Relaxed surfaces of SrNiIn4 (Cmcm)

Miller indices refer to the conventional cell with roughly a = 4.5 Å, b = 17.2 Å, c = 7.3 Å. A slab's termination, or an adsorbate's site, needn't be the most stable one. Unless it was free, the lattice is the bulk crystal's, which may come from another functional.

A (112) slab (32 In, 8 Ni and 8 Sr atoms), relaxed in r2SCAN:
48
Lattice="8.874 0 0 -2.269 11.354 0 0 0 25.4187" pbc="T T F"
In 3.3 11.1 7.697
In 4.624 4.752 8.132
Sr 5.15 8.172 8.081
Ni 4.642 2.12 8.219
In 7.118 2.525 8.164
In 7.661 5.616 8.463
In -0.321 8.731 8.528
In -2.22 11.298 8.604
In 2.103 6.7 8.68
Sr 1.529 3.302 8.757
In 3.055 0.365 9.223
Ni 2.101 9.291 9.176
In 4.578 2.982 10.597
Ni 3.371 5.441 10.698
Sr 6.255 0.093 11.018
In 5.876 5.904 11.025
In 3.496 8.129 11.045
In 7.723 3.314 11.319
In 6.624 8.987 11.267
In 0.696 0.75 11.533
In 0.886 9.879 11.512
Sr 0.308 6.557 11.583
Ni 3.164 1.234 12.003
In 2.012 3.711 12.118
In 3.458 6.249 13.301
Ni 2.307 8.726 13.416
Sr 5.162 3.403 13.836
In 4.585 0.081 13.906
In 4.775 9.211 13.886
In 6.621 6.646 14.099
In 7.72 0.973 14.151
In 1.974 1.831 14.373
In -0.405 4.056 14.394
Sr -0.784 9.868 14.401
Ni 2.099 4.519 14.721
In 0.892 6.978 14.822
Ni 3.37 0.669 16.242
In 2.415 9.595 16.196
In 3.368 3.26 16.739
Sr 3.941 6.658 16.661
In 5.422 10.017 16.815
In 5.791 1.229 16.891
In 6.683 4.344 16.955
Ni 0.828 7.84 17.199
Sr 0.32 1.788 17.337
In 0.846 5.208 17.286
In 7.226 7.435 17.254
In -0.099 10.214 17.722

A (150) slab (32 In, 8 Ni and 8 Sr atoms), relaxed in r2SCAN:
48
Lattice="7.3159 0 0 0 14.1265 0 0 0 25.6104" pbc="T T F"
Ni 1.829 11.253 8.224
In 1.829 6.028 8.341
Sr 1.829 0.513 8.374
In 0.36 9.162 8.599
In 3.298 9.162 8.599
In 5.487 1.031 8.738
In 0.085 3.536 8.735
In 3.573 3.536 8.735
In 4.079 12.184 8.807
In 6.895 12.184 8.807
Sr 5.487 6.509 8.891
Ni 5.487 9.961 9.672
Ni 1.829 7.617 10.366
In 1.829 2.567 11.151
Sr 1.829 11.19 11.183
In 0.36 5.502 11.289
In 3.298 5.502 11.289
In 3.767 0.068 11.408
In 7.207 0.068 11.408
In 4.016 8.549 11.52
In 6.958 8.549 11.52
In 5.487 11.5 11.71
Sr 5.487 3.063 11.785
Ni 5.487 6.445 12.4
Ni 1.829 4.118 13.21
Sr 1.829 7.5 13.825
In 1.829 13.19 13.9
In 0.358 2.014 14.09
In 3.3 2.014 14.09
In 0.109 10.495 14.202
In 3.549 10.495 14.202
In 4.018 5.061 14.322
In 6.956 5.061 14.322
Sr 5.487 13.5 14.427
In 5.487 7.996 14.46
Ni 5.487 2.946 15.245
Ni 1.829 0.602 15.939
Sr 1.829 4.054 16.72
In 0.421 12.506 16.803
In 3.237 12.506 16.803
In 3.743 7.027 16.876
In 7.231 7.027 16.876
In 1.829 9.532 16.872
In 4.018 1.402 17.011
In 6.956 1.402 17.011
Sr 5.487 10.05 17.237
In 5.487 4.535 17.269
Ni 5.487 13.437 17.386

A (010) slab (32 In, 8 Ni and 8 Sr atoms), relaxed in r2SCAN:
48
Lattice="7.3159 0 0 0 8.9745 0 0 0 32.5713" pbc="T T F"
In 0.111 0 7.941
In 3.547 0 7.941
In 1.829 2.27 8.983
In 1.829 6.704 8.983
Sr 5.487 2.241 9.671
Sr 5.487 6.733 9.671
In 0.378 4.487 10.938
In 3.28 4.487 10.938
In 0.382 0 11.032
In 3.276 0 11.032
Ni 1.829 2.265 11.607
Ni 1.829 6.709 11.607
Ni 5.487 4.487 12.335
Ni 5.487 0 12.454
In 4.03 2.25 13.002
In 6.944 2.25 13.002
In 4.03 6.724 13.002
In 6.944 6.724 13.002
Sr 1.829 0 14.231
Sr 1.829 4.487 14.229
In 5.487 4.487 14.921
In 5.487 0 14.984
In 0 2.263 16.286
In 3.658 2.263 16.286
In 0 6.711 16.286
In 3.658 6.711 16.286
In 1.829 0 17.587
In 1.829 4.487 17.65
Sr 5.487 0 18.34
Sr 5.487 4.487 18.343
In 0.372 2.25 19.569
In 3.286 2.25 19.569
In 0.372 6.724 19.569
In 3.286 6.724 19.569
Ni 1.829 0 20.118
Ni 1.829 4.487 20.237
Ni 5.487 2.265 20.964
Ni 5.487 6.709 20.964
In 4.04 0 21.54
In 6.934 0 21.54
In 4.036 4.487 21.634
In 6.938 4.487 21.634
Sr 1.829 2.241 22.9
Sr 1.829 6.733 22.9
In 5.487 2.27 23.588
In 5.487 6.704 23.588
In 3.769 0 24.63
In 7.205 0 24.63

A (021) slab (32 In, 8 Ni and 8 Sr atoms), relaxed in r2SCAN:
48
Lattice="4.4872 0 0 0 22.5597 0 0 0 26.6425" pbc="T T F"
Sr 0 3.712 7.771
In 2.244 6.594 7.848
Sr 0 9.326 7.775
In 2.244 11.791 8.502
In 0 0.372 8.701
Ni 2.244 1.779 9.418
Ni 0 12.939 9.503
In 0 6.658 9.973
In 2.244 4.283 10.145
In 0 15.516 10.118
In 2.244 18.159 10.082
In 0 20.252 10.316
In 2.244 8.804 10.431
In 2.244 13.589 10.748
In 0 2.258 10.988
In 0 10.981 11.029
In 2.244 22.323 10.965
Ni 2.244 16.093 11.601
Ni 0 4.761 11.69
In 2.244 6.19 12.359
In 0 17.461 12.393
Sr 0 8.478 13.247
In 0 0.039 13.295
In 2.244 11.241 13.348
Sr 0 13.974 13.295
Sr 2.244 19.865 13.347
Sr 2.244 2.802 13.396
In 2.244 16.378 14.25
In 0 5.09 14.283
Ni 2.244 6.519 14.952
Ni 0 17.746 15.041
In 2.244 0.299 15.613
In 2.244 9.022 15.655
In 0 11.516 15.678
In 0 20.25 15.894
In 0 2.476 16.211
In 2.244 13.587 16.326
In 0 6.997 16.497
In 2.244 18.323 16.525
In 0 15.681 16.561
In 2.244 4.622 16.67
Ni 2.244 20.9 17.14
Ni 0 9.501 17.224
In 2.244 10.907 17.942
In 0 22.049 18.14
In 0 4.686 18.795
Sr 2.244 1.953 18.868
Sr 2.244 7.568 18.872

A (152) slab (40 In, 10 Ni and 10 Sr atoms), relaxed in r2SCAN:
60
Lattice="11.5008 0 0 2.903 11.2087 0 0 0 26.8362" pbc="T T F"
In 9.599 4.078 7.885
Sr 11.708 9.598 8.208
In 10.727 1.255 8.775
In 2.446 4.637 8.89
In 7.179 5.396 9.02
Ni 2.381 7.257 9.026
In 11.488 6.36 9.095
In 3.514 9.614 9.243
In 8.456 10.716 9.186
Ni 11.593 3.662 9.443
Sr 2.503 1.291 9.743
In 8.815 7.811 9.69
In 4.584 6.552 10.018
Sr 7.684 2.136 10.295
Ni 13.086 11.012 10.917
In 9.729 4.895 10.984
In 6.158 9.17 10.978
In 13.081 8.28 11.211
In 4.635 3.609 11.363
In 10.659 10.146 11.369
In 11.201 2.246 11.608
Ni 10.608 7.429 11.571
In 4.886 0.518 12.031
Sr 1.534 5.029 12.164
In 3.573 10.466 12.445
Sr 6.941 5.98 12.483
In 8.753 8.717 13.046
Ni 9.36 3.542 13.183
In 9.278 0.823 13.303
In 2.327 1.785 13.418
In 3.778 7.389 13.418
In 6.876 2.747 13.533
Ni 6.794 0.028 13.653
In 10.304 6.062 13.791
In 3.984 4.313 14.391
Sr 12.116 8.798 14.353
Sr 6.023 9.749 14.672
In 11.269 3.052 14.805
In 4.953 1.324 15.229
Ni 8.449 7.35 15.265
In 8.399 4.632 15.467
In 2.921 11.169 15.474
In 5.976 6.499 15.625
Ni 5.972 3.767 15.919
In 12.9 5.609 15.858
In 9.329 9.883 15.852
Sr 8.47 1.434 16.542
In 2.973 8.226 16.818
Sr 2.151 2.279 17.094
In 10.243 6.968 17.147
Ni 7.464 11.116 17.393
In 4.042 5.164 17.593
In 10.601 4.062 17.65
In 7.57 8.418 17.741
Ni 5.176 7.522 17.81
In 11.878 9.382 17.816
In 5.11 10.142 17.946
In 5.428 2.314 18.061
Sr 7.35 5.181 18.628
In 9.458 10.701 18.951

A (110) slab (24 In, 6 Ni and 6 Sr atoms), relaxed in r2SCAN:
36
Lattice="7.3159 0 0 0 8.874 0 0 0 27.7562" pbc="T T F"
Sr 5.487 2.681 7.917
In 1.829 1.818 7.953
Ni 1.829 4.313 8.598
In 3.996 5.744 8.59
In 6.978 5.744 8.59
In 3.816 8.744 9.307
In 7.158 8.744 9.307
In 0.346 3.202 10.449
In 3.312 3.202 10.449
Ni 5.487 4.512 10.801
Sr 1.829 6.338 11.143
In 5.487 6.994 11.312
In 1.829 0.75 11.819
Sr 5.487 1.391 12.219
Ni 1.829 3.179 12.743
In 4.019 4.607 13.088
In 6.955 4.607 13.088
In 0 7.739 13.878
In 3.658 7.739 13.878
In 0.361 1.998 14.668
In 3.297 1.998 14.668
Ni 5.487 3.426 15.013
Sr 1.829 5.213 15.537
In 5.487 5.855 15.938
In 1.829 8.485 16.444
Sr 5.487 0.267 16.613
Ni 1.829 2.093 16.955
In 4.004 3.403 17.307
In 6.97 3.403 17.307
In 0.158 6.734 18.45
In 3.5 6.734 18.45
In 0.338 0.861 19.166
In 3.32 0.861 19.166
Ni 5.487 2.292 19.158
Sr 1.829 3.924 19.839
In 5.487 4.787 19.803

A (113) slab (40 In, 10 Ni and 10 Sr atoms), relaxed in r2SCAN with the first 21 atoms held:
60
Lattice="8.874 0 0 -3.4035 14.9384 0 0 0 25.755" pbc="T T F"
Ni 2.29 9.505 10.941
In -0.237 14.048 10.975
In 3.438 7.028 11.228
In 4.759 10.067 11.257
Sr -0.838 10.814 11.676
In 6.605 7.57 11.952
Sr 5.174 4.327 12.228
In -0.424 5.073 12.647
In 0.898 8.112 12.677
In 4.573 1.093 12.929
In 7.739 1.994 13.015
Ni 2.046 5.636 12.964
In 2.032 2.895 13.101
Ni 1.155 13.29 13.067
In 2.304 10.813 13.354
In 3.625 13.853 13.383
Sr -1.973 14.599 13.803
In 5.47 11.356 14.078
Sr 4.04 8.112 14.354
In -1.558 8.858 14.774
In -0.237 11.898 14.803
Sr 4.003 11.753 7.917
In -2.764 14.593 7.912
In -1.401 11.957 8.175
In 3.463 0.501 8.314
In 3.481 8.349 8.527
In 6.462 9.158 8.797
In 1.043 10.336 8.779
In 5.984 6.095 8.928
Ni 0.828 12.973 8.874
In 4.385 3.305 8.958
Ni 3.505 5.751 9.059
Sr 0.387 7.029 9.452
In 7.788 3.76 9.91
Sr 6.361 0.544 9.992
In 0.766 1.338 10.441
In 1.943 4.257 10.458
In 2.363 12.261 10.818
Ni 3.215 1.858 10.884
In 5.514 13.106 10.9
In 3.481 4.865 15.024
Ni 0.938 9.388 15.086
Ni 3.405 2.143 15.204
In 6.578 5.766 15.194
In 0.864 6.653 15.197
In 1.258 14.66 15.574
In 5.849 2.706 15.654
Sr 0.264 3.414 15.949
In 7.677 0.222 16.143
Sr 2.815 11.856 16.587
Ni -0.305 13.151 16.978
In 2.196 0.64 17.071
Ni 2.338 5.905 17.148
In -2.78 12.744 17.093
In 5.563 9.616 17.245
In 2.28 8.514 17.271
In -0.288 10.536 17.47
In 3.097 3.497 17.653
In 4.722 6.527 17.758
Sr -0.755 7.19 18.062

A (130) slab (24 In, 6 Ni and 6 Sr atoms), relaxed in r2SCAN:
36
Lattice="7.3159 0 0 0 10.9095 0 0 0 25.487" pbc="T T F"
In 0.387 0.087 7.747
In 3.271 0.087 7.747
In 1.829 8.064 8.235
Ni 5.487 0.848 8.672
Sr 5.487 8.495 8.66
In 0.209 5.663 9.224
In 3.449 5.663 9.224
In 5.487 3.32 9.256
Sr 1.829 2.61 9.588
Ni 1.829 9.976 10.007
In 4.014 0.247 10.766
In 6.96 0.247 10.766
In 0.363 8.099 11.239
In 3.295 8.099 11.239
In 1.829 5.186 11.816
Ni 5.487 9.27 12.066
Sr 5.487 5.743 12.205
In 0 2.768 12.744
In 3.658 2.768 12.744
Sr 1.829 10.703 13.282
Ni 1.829 7.177 13.421
In 5.487 0.351 13.671
In 4.021 8.347 14.248
In 6.952 8.347 14.248
In 0.356 5.29 14.721
In 3.302 5.29 14.721
Ni 5.487 6.47 15.48
Sr 5.487 2.927 15.899
In 1.829 2.217 16.231
In 3.867 10.783 16.263
In 7.107 10.783 16.263
Ni 1.829 4.689 16.815
Sr 1.829 7.952 16.827
In 5.487 8.382 17.252
In 4.045 5.45 17.74
In 6.929 5.45 17.74
